Relaxed surfaces of Ni2SnBr6 (P-31c)

Miller indices refer to the conventional cell with roughly a = 6.7 Å, c = 12.4 Å. A slab's termination, or an adsorbate's site, needn't be the most stable one. Unless it was free, the lattice is the bulk crystal's, which may come from another functional.

A (10-10) slab (24 Br, 8 Ni and 4 Sn atoms), relaxed in r2SCAN+rVV10:
36
Lattice="6.7627 0 0 0 12.5057 0 0 0 24.0411" pbc="T T F"
Sn 6.757 9.38 7.215
Br 4.275 7.813 7.307
Br 2.483 10.955 7.297
Br 4.391 1.528 7.373
Br 2.372 4.727 7.362
Br 1.32 1.551 8.918
Br 5.457 4.699 8.912
Ni 3.375 0.072 9.034
Ni 3.388 3.139 8.967
Ni 3.402 6.159 9.034
Ni 3.38 9.394 9.099
Br 1.209 7.931 9.153
Br 5.553 10.844 9.158
Br 4.368 7.759 10.738
Br 2.386 11.008 10.748
Br 4.284 1.545 10.862
Sn 0 3.114 10.937
Br 2.486 4.705 10.859
Sn 3.378 9.363 13.1
Br 0.9 7.795 13.178
Br 5.865 10.955 13.182
Br 0.986 1.503 13.304
Br 5.766 4.752 13.293
Br 4.589 1.675 14.888
Ni 6.76 3.138 14.942
Br 2.17 4.588 14.884
Ni 6.753 6.323 15.006
Ni 0.018 12.41 15.006
Br 4.698 7.801 15.121
Ni 0.003 9.39 15.074
Br 2.073 10.948 15.129
Br 0.892 1.557 16.734
Br 5.863 4.699 16.744
Br 1.006 7.779 16.668
Br 5.749 10.978 16.678
Sn 3.374 3.126 16.826

A (10-12) slab (36 Br, 12 Ni and 6 Sn atoms), relaxed in r2SCAN+rVV10:
54
Lattice="6.7627 0 0 0 17.1345 0 0 0 29.4635" pbc="T T F"
Br 1.05 14.657 7.123
Br 4.241 13.531 7.919
Br 2.148 0.793 8.095
Ni 3.029 15.644 8.261
Br 5.252 16.868 8.963
Sn 6.396 14.321 9.409
Br 4.144 3.174 10.096
Ni 3.255 0.677 10.274
Br 0.687 11.132 10.258
Br 5.547 6.957 10.423
Br 2.411 15.473 10.633
Ni 6.388 9.087 10.91
Sn 6.685 4.312 10.984
Br 1.309 1.738 11.615
Br 4.418 10.311 11.631
Br 4.536 0.688 12.469
Ni 3.336 2.951 12.492
Br 2.312 5.318 12.459
Ni 6.558 11.436 12.65
Br 5.492 13.689 12.57
Br 0.76 8.946 13.03
Br 1.891 12.631 13.401
Br 5.487 4.07 13.48
Sn 3.21 10.19 14.279
Br 0.923 16.054 14.355
Br 4.319 7.432 14.608
Ni 3.391 5.128 14.724
Ni 6.742 13.68 14.719
Br 2.444 2.838 14.867
Br 5.803 11.315 15.092
Sn 3.504 0.04 15.161
Br 1.291 6.203 15.992
Br 4.835 14.756 16.042
Br 5.979 1.293 16.41
Ni 0.164 15.968 16.82
Br 1.211 13.696 16.877
Br 4.46 4.954 17.002
Ni 3.438 7.331 16.995
Br 2.237 9.586 17.009
Br 2.316 17.047 17.833
Br 5.478 8.526 17.853
Ni 0.347 1.143 18.525
Sn 0.085 5.933 18.473
Br 4.37 11.915 18.865
Br 1.199 3.276 19.005
Ni 3.534 9.556 19.188
Br 6.032 16.257 19.196
Br 2.634 7.079 19.38
Sn 0.407 13.042 20.082
Br 1.537 10.509 20.528
Ni 3.773 11.744 21.243
Br 4.647 9.452 21.371
Br 2.55 13.844 21.589
Br 5.752 12.721 22.371

A (10-12) slab (60 Br, 20 Ni and 10 Sn atoms), relaxed in r2SCAN+rVV10:
90
Lattice="6.7627 0 0 0 17.1345 0 0 0 38.0125" pbc="T T F"
Br 1.129 14.757 7.165
Br 4.274 13.561 8.068
Br 2.24 0.845 8.216
Ni 3.089 15.69 8.389
Br 5.315 16.87 9.169
Sn 6.504 14.316 9.465
Br 0.558 11.127 10.102
Br 4.215 3.147 10.202
Br 5.497 6.914 10.183
Ni 3.295 0.711 10.424
Ni 6.254 9.059 10.687
Br 2.41 15.537 10.753
Sn 6.719 4.344 11.055
Br 4.275 10.257 11.436
Br 1.323 1.799 11.722
Br 2.406 5.405 12.409
Br 5.285 13.617 12.41
Ni 6.405 11.385 12.488
Ni 3.365 3.024 12.589
Br 4.505 0.734 12.691
Br 0.61 8.919 12.811
Br 1.685 12.611 13.334
Br 5.522 4.151 13.558
Sn 3.072 10.113 14.072
Br 0.673 15.978 14.354
Br 4.461 7.558 14.608
Ni 6.475 13.64 14.577
Ni 3.388 5.301 14.713
Br 2.419 3.006 14.938
Br 5.601 11.252 14.928
Sn 3.229 0.137 15.272
Br 1.393 6.439 15.768
Br 4.517 14.72 15.816
Br 5.68 1.155 16.554
Br 0.894 13.578 16.845
Ni 6.591 15.909 16.761
Ni 3.405 7.508 16.948
Br 2.241 9.792 16.884
Br 4.362 5.119 17.071
Br 5.435 8.717 17.898
Br 1.862 16.938 17.914
Sn 0.025 6.1 18.369
Br 0.966 3.32 18.718
Br 4.276 12.149 18.815
Ni 6.643 1.016 18.922
Ni 3.436 9.729 19.093
Br 5.515 15.889 19.106
Br 2.566 7.36 19.346
Sn 0.047 13.32 19.673
Br 4.659 2.227 19.968
Br 1.46 10.744 20.314
Br 5.574 5.603 20.99
Ni 6.707 3.298 21.077
Br 2.471 14.387 21.103
Ni 3.451 12.029 21.246
Br 0.87 0.922 21.257
Br 4.656 9.729 21.29
Br 1.99 4.54 21.98
Br 5.514 13.105 22.3
Sn 3.337 2.003 22.604
Br 0.962 7.911 22.924
Ni 0.037 5.559 23.221
Br 4.529 16.499 23.196
Ni 3.516 14.215 23.39
Br 5.87 3.189 23.49
Br 2.454 11.965 23.587
Sn 3.454 9.143 23.885
Br 4.802 6.646 24.433
Br 1.42 15.407 24.567
Br 6.012 10.308 24.922
Br 2.504 1.688 25.442
Br 1.122 5.548 25.439
Ni 0.099 7.829 25.368
Ni 3.587 16.523 25.562
Br 4.531 14.116 25.709
Br 5.675 0.546 26.416
Br 2.193 8.852 26.54
Sn 0.19 15.112 27.036
Ni 0.229 10.153 27.113
Br 4.61 3.991 27.428
Br 1.057 12.286 27.604
Ni 3.72 1.644 27.705
Br 5.818 8.145 27.682
Br 2.74 16.374 27.923
Sn 0.603 5.165 28.688
Br 1.713 2.617 28.996
Ni 3.976 3.806 29.795
Br 4.797 1.507 29.911
Br 2.775 5.897 30.21
Br 5.965 4.729 30.961

A (2-1-14) slab (60 Br, 20 Ni and 10 Sn atoms), relaxed in r2SCAN+rVV10:
90
Lattice="11.7133 0 0 0 18.4208 0 0 0 24.5797" pbc="T T F"
Br 5.378 0.142 6.336
Br 6.338 9.368 6.335
Br 9.384 5.092 7.107
Br 10.586 13.757 7.148
Br 2.344 14.309 7.098
Br 1.144 4.556 7.152
Br 5.68 4.236 7.451
Br 6.049 13.456 7.457
Ni 5.72 1.832 7.822
Ni 6.002 11.054 7.826
Ni 11.352 6.382 7.905
Ni 0.37 15.59 7.899
Sn 7.459 6.741 8.021
Sn 4.26 15.96 8.029
Br 1.456 7.998 8.174
Br 9.771 8.395 8.233
Br 10.261 17.2 8.169
Br 1.944 17.606 8.227
Br 7.577 2.052 9.402
Br 4.14 11.273 9.397
Br 4.064 2.001 9.585
Br 7.653 11.214 9.594
Br 11.558 1.85 9.795
Sn 1.761 4.016 9.792
Br 0.158 11.065 9.799
Sn 9.959 13.23 9.789
Ni 5.772 3.885 9.99
Ni 11.636 8.484 10.025
Ni 5.947 13.101 9.998
Ni 0.079 17.691 10.02
Br 4.243 5.856 10.344
Br 11.33 5.918 10.342
Br 0.393 15.124 10.336
Br 7.474 15.071 10.357
Br 7.706 5.52 10.557
Br 4.01 14.732 10.566
Br 1.731 8.729 11.832
Br 9.977 8.889 11.839
Br 9.982 17.936 11.825
Br 1.736 18.094 11.837
Br 6.042 8.546 12.052
Br 5.669 17.759 12.062
Sn 7.792 1.397 12.281
Ni 11.685 1.41 12.322
Ni 5.854 6.003 12.262
Ni 0.029 10.624 12.327
Sn 3.923 10.607 12.279
Ni 5.861 15.216 12.271
Br 5.653 3.475 12.49
Br 6.062 12.688 12.497
Br 1.756 3.123 12.799
Br 9.988 3.301 12.788
Br 9.959 12.341 12.798
Br 1.728 12.513 12.796
Br 4.02 6.491 13.986
Br 7.693 15.706 13.996
Br 7.477 6.177 14.164
Br 4.238 15.388 14.174
Br 0.412 6.11 14.287
Br 11.3 15.324 14.291
Ni 0.073 3.52 14.583
Ni 5.949 8.147 14.575
Ni 11.639 12.734 14.587
Ni 5.764 17.362 14.584
Br 11.544 0.95 14.836
Sn 9.975 7.983 14.845
Br 0.165 10.164 14.84
Sn 1.738 17.196 14.846
Br 7.655 10.028 14.944
Br 4.056 0.821 14.952
Br 7.566 0.73 15.184
Br 4.144 9.936 15.175
Br 1.949 3.614 16.391
Br 10.273 4.059 16.437
Br 9.76 12.828 16.392
Br 1.436 13.271 16.443
Sn 4.284 5.229 16.512
Sn 7.428 14.443 16.521
Ni 5.691 0.941 16.731
Ni 0.403 5.652 16.73
Ni 6.019 10.148 16.723
Ni 11.308 14.866 16.734
Br 6.093 7.754 17.092
Br 5.618 16.968 17.101
Br 2.409 6.904 17.492
Br 10.65 7.489 17.494
Br 9.303 16.117 17.501
Br 1.063 16.704 17.495
Br 5.416 2.654 18.212
Br 6.292 11.859 18.205

A (2-1-12) slab (48 Br, 16 Ni and 8 Sn atoms), relaxed in r2SCAN+rVV10 with the first 22 atoms held:
72
Lattice="11.7133 0 0 0 14.2171 0 0 0 25.9576" pbc="T T F"
Br 5.723 2.989 10.8
Br 0.134 10.097 10.8
Ni 5.857 0.675 11.835
Ni 0 7.783 11.835
Br 11.579 5.47 12.869
Br 5.991 12.578 12.869
Br 4.183 5.351 13.089
Br 1.674 12.459 13.089
Sn 1.952 3.425 13.322
Ni 5.857 3.425 13.322
Br 7.665 5.241 13.293
Ni 0 10.534 13.322
Sn 3.904 10.534 13.322
Br 9.905 12.349 13.293
Br 7.665 1.609 13.351
Br 9.905 8.718 13.351
Br 4.183 1.499 13.555
Br 1.674 8.608 13.555
Br 11.579 1.38 13.775
Br 5.991 8.489 13.775
Ni 5.857 6.175 14.809
Ni 0 13.284 14.809
Br 1.829 1.488 7.221
Br 4.028 8.597 7.221
Br 10.147 1.174 7.328
Br 7.423 8.283 7.328
Br 3.645 5.091 7.399
Br 2.212 12.2 7.4
Br 7.141 4.693 7.489
Br 10.43 11.801 7.489
Ni 5.623 6.639 7.624
Sn 1.683 6.883 7.568
Ni 0.234 13.748 7.625
Sn 4.174 13.991 7.568
Br 11.582 4.584 7.854
Br 5.988 11.692 7.854
Ni 0.012 2.222 8.889
Ni 5.844 9.33 8.889
Br 5.576 7.049 10.056
Br 10.092 6.991 10.092
Br 7.478 14.1 10.092
Br 0.281 14.158 10.057
Sn 7.753 5.034 10.209
Sn 9.817 12.143 10.209
Br 1.874 6.84 10.308
Br 3.983 13.949 10.308
Br 1.786 3.238 10.397
Ni 11.666 5.011 10.368
Br 4.07 10.347 10.397
Ni 5.904 12.119 10.368
Br 10.01 3.091 10.549
Br 7.56 10.2 10.549
Br 9.896 3.762 15.736
Br 7.675 10.87 15.736
Br 5.714 3.842 15.817
Br 0.143 10.95 15.817
Sn 7.734 1.678 16.217
Br 1.833 3.643 16.241
Sn 9.836 8.787 16.217
Br 4.024 10.753 16.241
Ni 11.66 1.816 16.296
Ni 5.91 8.924 16.296
Br 1.602 0 16.443
Br 4.255 7.109 16.444
Br 7.657 7.009 16.484
Br 9.913 14.118 16.484
Br 0.094 6.82 16.927
Br 5.764 13.929 16.927
Ni 11.551 4.502 17.306
Ni 6.02 11.61 17.306
Br 11.365 2.583 18.679
Br 6.205 9.692 18.679

A (10-13) slab (48 Br, 16 Ni and 8 Sn atoms, net moment 1.7 μB), relaxed in r2SCAN+rVV10 with the first 33 atoms held:
72
Lattice="6.7627 0 0 3.3813 21.566 0 0 0 28.9015" pbc="T T F"
Br 2.01 6.248 11.573
Br 4.271 11.445 11.662
Ni 3.381 13.836 11.904
Br 9.023 16.118 12.223
Br 4.752 21.206 12.39
Sn 6.763 2.258 12.47
Br 5.641 4.993 12.466
Ni 6.763 7.252 12.753
Br 7.884 9.511 13.039
Sn 6.763 12.246 13.036
Br 5.392 14.863 13.116
Br 7.884 19.951 13.283
Ni 3.381 0.667 13.602
Br 2.492 3.059 13.843
Br 4.752 8.256 13.932
Br 2.492 13.281 14.242
Ni 3.381 15.649 14.451
Br 4.271 18.017 14.66
Br 5.392 1.476 14.969
Br 7.652 6.674 15.058
Ni 6.763 9.065 15.3
Br 5.641 11.347 15.619
Br 8.134 16.435 15.786
Br 2.26 0.222 15.862
Sn 6.763 19.052 15.866
Ni 3.381 2.48 16.149
Br 4.503 4.739 16.435
Sn 3.381 7.474 16.432
Br 2.01 10.092 16.512
Br 4.503 15.18 16.679
Ni 3.381 17.462 16.998
Br 9.255 19.853 17.239
Br 1.371 3.484 17.328
Br 4.762 17.644 7.428
Br 3.328 10.621 7.842
Br 0.946 5.968 7.958
Br 7.91 16.413 8.232
Ni 6.691 18.503 8.763
Br 5.8 20.764 8.825
Br 4.432 4.835 9.003
Sn 3.079 7.157 9.158
Ni 3.406 12.147 9.477
Br 4.504 14.358 9.626
Sn 3.345 17.074 9.652
Br 8.834 19.563 9.746
Br 0.781 3.076 9.988
Ni 6.602 5.425 10.13
Br 5.885 7.861 10.514
Br 8.134 13.029 10.482
Br 5.829 17.976 11.001
Ni 6.737 20.407 11.06
Br 4.274 1.192 11.282
Br 5.868 8.445 17.603
Ni 6.78 10.831 17.915
Br 7.621 13.191 18.14
Br 5.443 18.272 18.408
Br 4.161 1.834 18.512
Ni 3.471 4.248 18.569
Br 4.741 11.459 19.341
Br 9.079 17.08 19.312
Br 2.413 6.366 19.35
Ni 3.414 19.19 19.374
Sn 3.603 14.006 19.576
Sn 6.921 2.34 19.716
Br 7.824 10.236 20.072
Br 5.404 4.827 20.206
Ni 6.988 12.502 20.416
Br 3.925 21.053 20.669
Ni 3.12 4.651 20.865
Br 5.768 14.464 21.213
Br 2.198 13.173 21.756
Br 1.705 3.245 21.967

A (11-24) slab (60 Br, 20 Ni and 10 Sn atoms), relaxed in r2SCAN+rVV10 with the first 42 atoms held:
90
Lattice="11.7133 0 0 0 18.4208 0 0 0 27.3095" pbc="T T F"
Sn 1.952 0.36 11.359
Ni 5.857 0.36 11.359
Ni 0 4.965 11.359
Ni 5.857 9.571 11.359
Sn 9.761 9.571 11.359
Ni 0 14.176 11.359
Br 5.723 2.911 11.562
Br 5.991 12.122 11.562
Br 10.039 3.095 11.731
Br 1.674 12.305 11.731
Br 1.808 3.265 11.889
Br 9.905 12.475 11.889
Br 4.049 9.149 13.125
Br 7.665 18.359 13.125
Br 4.183 0.109 13.283
Br 7.531 9.319 13.283
Br 11.579 0.292 13.452
Br 0.134 9.502 13.452
Ni 0 2.843 13.655
Sn 7.809 2.843 13.655
Ni 5.857 7.448 13.655
Ni 0 12.053 13.655
Sn 3.904 12.053 13.655
Ni 5.857 16.659 13.655
Br 11.579 5.394 13.857
Br 0.134 14.604 13.857
Br 4.183 5.577 14.027
Br 7.531 14.788 14.027
Br 7.665 5.748 14.184
Br 4.049 14.958 14.184
Br 1.808 2.421 15.421
Br 9.905 11.631 15.421
Br 10.039 2.591 15.578
Br 1.674 11.802 15.578
Br 5.723 2.775 15.748
Br 5.991 11.985 15.748
Ni 0 0.72 15.95
Sn 1.952 5.326 15.95
Ni 5.857 5.326 15.95
Ni 0 9.931 15.95
Ni 5.857 14.536 15.95
Sn 9.761 14.536 15.95
Br 1.774 7.297 7.242
Br 9.939 16.507 7.241
Br 4.579 4.101 8.171
Br 7.135 13.311 8.172
Br 0.109 4.657 8.932
Sn 3.919 6.923 8.898
Br 11.604 13.868 8.932
Sn 7.794 16.133 8.898
Br 0.125 0.306 9.214
Ni 5.74 2.361 9.223
Ni 0.222 7.095 9.188
Br 11.589 9.517 9.213
Ni 5.973 11.571 9.223
Ni 11.491 16.306 9.188
Br 4.182 0.537 9.364
Br 7.531 9.747 9.364
Br 7.62 0.857 9.494
Br 4.093 10.068 9.494
Br 9.987 6.717 10.858
Br 2.01 6.889 10.926
Br 1.726 15.928 10.858
Br 9.704 16.099 10.926
Br 5.974 7.046 11.18
Br 5.74 16.257 11.18
Br 5.74 7.848 16.134
Br 5.974 17.058 16.134
Br 9.719 8.029 16.366
Br 1.74 8.189 16.444
Br 1.994 17.24 16.366
Br 9.973 17.399 16.444
Br 7.625 4.818 17.828
Br 4.089 14.029 17.828
Br 4.18 5.118 17.942
Br 7.534 14.328 17.942
Ni 5.749 3.295 18.099
Br 0.118 5.397 18.083
Ni 11.504 7.825 18.1
Ni 5.965 12.505 18.099
Br 11.596 14.607 18.082
Ni 0.209 17.035 18.1
Br 0.089 1.048 18.378
Sn 7.81 7.956 18.406
Br 11.624 10.258 18.378
Sn 3.903 17.167 18.406
Br 4.591 1.559 19.15
Br 7.123 10.769 19.151
Br 9.957 7.619 20.059
Br 1.756 16.83 20.059

A (2-1-13) slab (48 Br, 16 Ni and 8 Sn atoms), relaxed in r2SCAN+rVV10 with the first 27 atoms held:
72
Lattice="11.7133 0 0 5.8566 16.1026 0 0 0 25.0236" pbc="T T F"
Br 9.905 10.351 10.705
Br 13.387 10.204 10.885
Br 5.991 14.233 10.944
Ni 11.713 12.14 11.012
Sn 15.618 12.14 11.012
Br 5.991 10.047 11.079
Br 13.387 14.076 11.138
Br 9.905 13.93 11.319
Ni 5.857 7.582 11.668
Br 1.808 1.234 12.018
Br 10.039 1.088 12.198
Sn 7.809 3.024 12.325
Ni 11.713 3.024 12.325
Br 5.723 5.117 12.257
Br 5.723 0.931 12.392
Br 10.039 4.96 12.451
Br 1.808 4.814 12.632
Ni 11.713 14.568 12.981
Br 4.049 8.22 13.331
Br 7.531 8.074 13.511
Ni 5.857 10.01 13.638
Sn 9.761 10.01 13.638
Br 11.847 12.103 13.57
Br 11.847 7.917 13.705
Br 7.531 11.946 13.764
Br 15.762 11.8 13.945
Ni 11.713 5.452 14.294
Br 5.527 0.799 7.012
Br 5.552 5.131 7.239
Ni 5.559 2.876 7.982
Br 7.808 12.762 7.997
Br 15.973 12.451 8.223
Br 11.819 12.03 8.413
Br 1.783 0.169 8.492
Ni 5.894 14.272 8.512
Sn 9.826 14.516 8.496
Br 15.946 16.06 8.568
Br 11.6 7.456 8.913
Ni 11.7 9.748 9.216
Br 7.514 3.282 9.42
Ni 5.798 5.255 9.707
Br 11.572 3.077 9.785
Br 3.932 3.248 9.767
Sn 13.567 5.287 9.815
Br 7.502 6.994 9.927
Br 4.031 7.134 9.916
Ni 11.71 0.601 10.32
Br 13.582 15.27 14.665
Br 10.118 15.041 14.845
Ni 5.795 0.95 14.947
Br 11.585 2.949 14.871
Br 5.52 14.953 14.88
Br 4.097 2.853 15.049
Sn 1.807 0.804 15.086
Br 7.611 2.765 15.293
Ni 5.829 12.433 15.578
Br 13.504 5.875 16.093
Br 10.114 6.104 16.068
Sn 4.071 7.648 16.103
Ni 11.803 7.885 16.139
Br 5.956 9.978 16.185
Br 10.199 9.728 16.439
Br 13.755 9.375 16.625
Ni 5.749 3.251 16.78
Br 7.377 13.23 17.305
Sn 13.41 14.587 17.321
Br 15.686 12.892 17.395
Ni 5.581 14.897 17.354
Br 5.666 0.927 17.509
Br 1.232 0.677 17.826
Br 9.45 0.256 17.871
Br 5.633 5.228 17.888

A (10-11) slab (24 Br, 8 Ni and 4 Sn atoms), relaxed in r2SCAN+rVV10 with the first 14 atoms held:
36
Lattice="6.7627 0 0 3.3813 13.8091 0 0 0 25.2679" pbc="T T F"
Ni 3.381 6.01 10.637
Br 4.503 10.949 11.101
Br 5.392 7.387 11.429
Br 4.503 3.866 11.481
Ni 3.381 8.841 11.963
Br 5.641 0.007 12.444
Br 8.134 10.296 12.496
Br 2.26 6.734 12.824
Ni 3.381 11.673 13.288
Br 0.889 2.859 13.632
Br 5.392 13.163 13.839
Sn 3.381 4.354 14.172
Br 4.271 9.472 14.254
Ni 6.763 0.695 14.614
Br 2.428 2.506 7.178
Br 4.815 12.87 7.223
Ni 3.347 0.384 8.054
Br 5.537 1.832 8.303
Br 4.33 5.357 8.382
Br 7.943 12.088 8.524
Sn 6.694 6.943 9.005
Ni 3.611 3.055 9.237
Sn 3.406 13.346 9.564
Br 2.491 8.239 9.682
Br 1.179 4.79 10.018
Br 2.686 1.046 10.334
Br 5.919 5.808 14.696
Sn 6.827 10.79 14.987
Br 4.693 2.112 15.374
Br 9.235 12.298 15.595
Ni 6.746 3.533 15.952
Br 7.703 8.515 16.628
Br 2.096 4.931 16.708
Br 0.926 1.425 16.788
Ni 6.872 6.312 16.837
Br 5.72 4.599 17.989

A (11-23) slab (48 Br, 16 Ni and 8 Sn atoms), relaxed in r2SCAN+rVV10 with the first 29 atoms held:
72
Lattice="11.7133 0 0 -5.8566 16.1026 0 0 0 27.2074" pbc="T T F"
Sn -1.952 8.818 11.634
Ni 5.857 8.818 11.634
Br 1.808 15.135 12.009
Br 5.991 11.314 12.198
Br -1.674 15.281 12.189
Ni 0 13.377 12.291
Br 1.674 11.472 12.392
Br 5.723 15.439 12.383
Br -1.808 11.618 12.572
Ni 0 1.832 12.947
Sn 7.809 1.832 12.947
Br 4.049 8.149 13.322
Br -0.134 4.328 13.511
Br 7.531 8.295 13.502
Ni 5.857 6.39 13.604
Br 4.183 4.485 13.705
Br 0.134 8.452 13.696
Br 7.665 4.632 13.885
Ni 0 10.949 14.26
Sn 3.904 10.949 14.26
Br 1.808 1.163 14.635
Br 10.039 1.309 14.815
Br 0.134 13.445 14.824
Ni 5.857 15.507 14.917
Br 5.723 1.466 15.009
Br -4.183 13.602 15.018
Br 4.049 13.748 15.198
Sn 1.952 3.962 15.573
Ni 5.857 3.962 15.573
Br 1.767 7.373 7.3
Br 0.293 4.351 8.548
Br 4.14 0.219 8.562
Br 6.566 13.044 8.848
Sn 3.849 6.74 8.929
Ni 0.245 6.739 9.185
Br -0.153 9.139 9.532
Br 7.485 9.323 9.676
Ni 5.862 11.088 9.792
Br -0.052 13.392 9.802
Br 3.982 9.45 9.869
Sn -3.761 15.695 10.284
Ni -0.065 15.785 10.364
Br 6.134 2.089 10.695
Br -1.651 6.038 10.721
Br 2.02 6.349 10.9
Ni 0.029 4.152 10.964
Br 10.061 2.334 11.06
Br 5.979 6.363 11.091
Br 1.871 2.365 11.246
Br -1.802 10.431 15.976
Br 5.731 6.432 16.111
Br 1.691 10.439 16.111
Br 6.123 10.469 16.142
Ni -0.033 8.584 16.281
Br -2.002 6.688 16.377
Br 1.698 6.757 16.463
Sn -1.991 13.283 16.777
Ni 5.809 13.141 16.923
Br 7.654 3.217 17.321
Ni 5.817 1.646 17.411
Br 5.906 15.529 17.415
Br 4.189 3.434 17.513
Br 0.074 3.766 17.662
Ni -0.222 6.169 18.056
Br -1.013 15.807 18.232
Sn 7.802 6.25 18.396
Ni 6.117 10.673 18.533
Br 4.247 12.136 18.605
Br -0.075 8.546 18.711
Br -4.075 12.559 18.713
Br 7.474 8.933 19.37
Br -1.747 5.693 19.971

A (2-1-12) slab (48 Br, 16 Ni and 8 Sn atoms), relaxed in r2SCAN+rVV10:
72
Lattice="11.7133 0 0 0 14.2171 0 0 0 28.2459" pbc="T T F"
Br 5.174 6.307 7.2
Br 4.941 2.028 7.373
Ni 5.139 4.148 8.18
Br 7.157 4.629 9.479
Br 7.431 8.407 9.484
Ni 5.662 6.736 9.609
Br 2.401 12.303 9.569
Br 10.235 1.095 9.736
Br 1.916 1.556 9.669
Br 3.938 8.617 9.668
Br 10.672 11.735 9.686
Sn 1.768 6.767 9.83
Ni 0.406 13.742 9.928
Sn 4.341 14.139 9.897
Br 3.678 4.83 10.081
Br 6.034 11.712 10.18
Br 11.603 4.496 10.275
Ni 5.925 9.35 11.186
Ni 0.069 2.151 11.325
Br 5.741 6.988 12.197
Sn 9.922 12.128 12.339
Sn 7.788 4.989 12.413
Br 10.074 6.95 12.415
Br 0.431 14.078 12.389
Br 7.523 14.105 12.447
Br 1.862 6.821 12.563
Ni 11.667 4.97 12.745
Ni 5.979 12.089 12.694
Br 4.042 13.88 12.688
Br 7.703 10.193 12.784
Br 4.241 10.281 12.832
Br 5.731 2.971 13.044
Br 10.046 3.022 12.966
Br 1.804 3.214 12.959
Br 0.229 10.135 13.047
Ni 5.858 0.631 14.13
Ni 0.001 7.815 14.112
Br 11.583 5.487 15.216
Br 6.087 12.544 15.209
Br 7.669 5.25 15.294
Br 4.187 5.447 15.275
Br 10.092 12.405 15.422
Ni 5.813 3.514 15.513
Br 1.855 12.497 15.455
Br 9.907 8.804 15.558
Ni 0.126 10.616 15.569
Br 7.721 1.643 15.687
Br 4.228 1.516 15.829
Sn 1.925 3.454 15.828
Br 1.661 8.579 15.795
Br 6.299 8.609 15.864
Sn 4.067 10.531 15.909
Br 11.588 1.481 16.049
Ni 5.925 6.289 16.906
Ni 0.078 13.315 17.054
Br 5.747 3.967 17.982
Br 0.19 10.974 18.074
Br 9.534 3.616 18.198
Sn 10.205 8.514 18.346
Ni 6.277 8.954 18.327
Sn 7.617 1.664 18.414
Br 4.394 7.376 18.498
Br 7.783 6.906 18.57
Br 4.834 10.954 18.562
Br 9.793 14.067 18.585
Ni 11.505 1.757 18.651
Br 8.281 10.369 18.695
Br 1.558 0.076 18.754
Br 1.297 3.839 18.776
Ni 11.001 4.281 20.092
Br 10.786 6.421 20.859
Br 11.046 2.13 21.075

A (10-13) slab (48 Br, 16 Ni and 8 Sn atoms), relaxed in r2SCAN+rVV10 with the first 26 atoms held:
72
Lattice="6.7627 0 0 3.3813 21.566 0 0 0 27.5815" pbc="T T F"
Ni 3.381 10.21 11.385
Br 2.492 12.601 11.627
Br 4.752 17.799 11.716
Br 5.873 1.258 12.025
Ni 6.763 3.626 12.234
Br 7.652 5.994 12.443
Br 5.392 11.019 12.753
Br 7.652 16.216 12.842
Ni 6.763 18.608 13.083
Br 5.641 20.89 13.402
Br 4.752 4.412 13.569
Sn 3.381 7.029 13.649
Br 2.26 9.764 13.646
Ni 3.381 12.023 13.932
Br 4.503 14.282 14.219
Sn 3.381 17.017 14.215
Br 8.773 19.635 14.295
Br 1.121 3.157 14.462
Ni 6.763 5.439 14.781
Br 5.873 7.83 15.023
Br 8.134 13.027 15.112
Br 5.873 18.053 15.422
Ni 6.763 20.42 15.63
Br 4.271 1.222 15.839
Br 2.01 6.248 16.149
Br 4.271 11.445 16.238
Br 1.046 2.296 7.509
Sn 6.648 5.294 7.595
Br 5.443 7.765 7.582
Br 7.508 12.753 7.581
Br 5.931 16.998 8.193
Ni 0.085 0.297 8.394
Br 4.652 1.152 8.377
Br 2.356 6.059 8.42
Ni 6.959 14.891 8.423
Br 4.935 20.237 8.941
Ni 3.476 8.275 8.985
Br 4.207 10.698 9.03
Br 8.893 15.791 9.487
Ni 6.6 2.196 9.763
Br 5.545 4.473 9.989
Br 1.44 9.069 10.135
Sn 6.813 11.781 10.196
Br 5.639 14.385 10.43
Ni 6.838 16.767 10.51
Sn 3.251 0.103 10.749
Br 7.927 19.085 10.827
Br 1.955 2.906 10.898
Br 4.587 7.901 11.12
Ni 3.367 13.84 16.478
Br 8.89 16.149 16.691
Br 4.681 21.3 16.875
Sn 6.772 2.265 17.047
Br 5.651 4.872 17.023
Ni 6.746 7.232 17.331
Br 7.94 9.617 17.461
Sn 6.739 12.242 17.723
Br 5.299 14.951 17.743
Br 7.814 19.931 17.906
Ni 3.328 0.775 18.193
Br 2.212 3.05 18.292
Br 4.73 8.188 18.424
Br 2.509 13.346 18.808
Ni 3.246 15.826 18.831
Br 4.306 18.149 19.06
Br 5.428 1.674 19.27
Ni 6.698 9.028 19.5
Br 7.71 6.874 19.615
Sn 6.592 18.958 20.24
Br 2.357 0.096 20.346
Br 6.16 11.163 20.34
Br 8.184 16.41 20.263
